Relaxed crystal structures

RbNi4As2 (R-3m), relaxed in r2SCAN:
{"group": "R-3m", "cell": {"a": 3.967, "c": 26.448}, "sites": [["Rb", "3a", 0, 0, 0], ["Ni", "6c", 0, 0, 0.1479], ["Ni", "6c", 0, 0, 0.4526], ["As", "6c", 0, 0, 0.2354]]}

LiCu4As2 (R-3m), relaxed in r2SCAN:
{"group": "R-3m", "cell": {"a": 4.052, "c": 21.806}, "sites": [["Li", "3a", 0, 0, 0], ["Cu", "6c", 0, 0, 0.1424], ["Cu", "6c", 0, 0, 0.4365], ["As", "6c", 0, 0, 0.2562]]}

LiAg4As2 (R-3m), relaxed in r2SCAN:
{"group": "R-3m", "cell": {"a": 4.523, "c": 21.695}, "sites": [["Li", "3a", 0, 0, 0], ["Ag", "6c", 0, 0, 0.1329], ["Ag", "6c", 0, 0, 0.3936], ["As", "6c", 0, 0, 0.2568]]}

NaAg4As2 (R-3m), relaxed in r2SCAN:
{"group": "R-3m", "cell": {"a": 4.493, "c": 24.199}, "sites": [["Na", "3a", 0, 0, 0], ["Ag", "6c", 0, 0, 0.1432], ["Ag", "6c", 0, 0, 0.427], ["As", "6c", 0, 0, 0.2559]]}

MgCu4As2 (R-3m), relaxed in r2SCAN:
{"group": "R-3m", "cell": {"a": 4.096, "c": 21.364}, "sites": [["Mg", "3a", 0, 0, 0], ["Cu", "6c", 0, 0, 0.1461], ["Cu", "6c", 0, 0, 0.4371], ["As", "6c", 0, 0, 0.2602]]}

Li3Cu2As2 (R-3m), relaxed in r2SCAN:
{"group": "R-3m", "cell": {"a": 4.068, "c": 22.581}, "sites": [["Li", "3a", 0, 0, 0], ["Li", "6c", 0, 0, 0.1325], ["Cu", "6c", 0, 0, 0.4031], ["As", "6c", 0, 0, 0.2541]]}

Li3Au2As2 (R-3m), relaxed in r2SCAN:
{"group": "R-3m", "cell": {"a": 4.314, "c": 23.712}, "sites": [["Li", "3a", 0, 0, 0], ["Li", "6c", 0, 0, 0.1333], ["Au", "6c", 0, 0, 0.4076], ["As", "6c", 0, 0, 0.2478]]}

Li2YPd2As2 (R-3m), relaxed in r2SCAN:
{"group": "R-3m", "cell": {"a": 4.249, "c": 23.024}, "sites": [["Y", "3a", 0, 0, 0], ["Li", "6c", 0, 0, 0.1404], ["Pd", "6c", 0, 0, 0.424], ["As", "6c", 0, 0, 0.2541]]}

Li2ScPd2As2 (R-3m), relaxed in r2SCAN:
{"group": "R-3m", "cell": {"a": 4.203, "c": 22.086}, "sites": [["Sc", "3a", 0, 0, 0], ["Li", "6c", 0, 0, 0.1405], ["Pd", "6c", 0, 0, 0.4221], ["As", "6c", 0, 0, 0.259]]}

Li2MgPd2As2 (R-3m), relaxed in r2SCAN:
{"group": "R-3m", "cell": {"a": 4.212, "c": 23.069}, "sites": [["Mg", "3a", 0, 0, 0], ["Li", "6c", 0, 0, 0.1314], ["Pd", "6c", 0, 0, 0.3998], ["As", "6c", 0, 0, 0.2503]]}

Li2ZrPd2As2 (R-3m), relaxed in r2SCAN:
{"group": "R-3m", "cell": {"a": 4.19, "c": 21.876}, "sites": [["Zr", "3a", 0, 0, 0], ["Li", "6c", 0, 0, 0.1424], ["Pd", "6c", 0, 0, 0.4239], ["As", "6c", 0, 0, 0.2615]]}
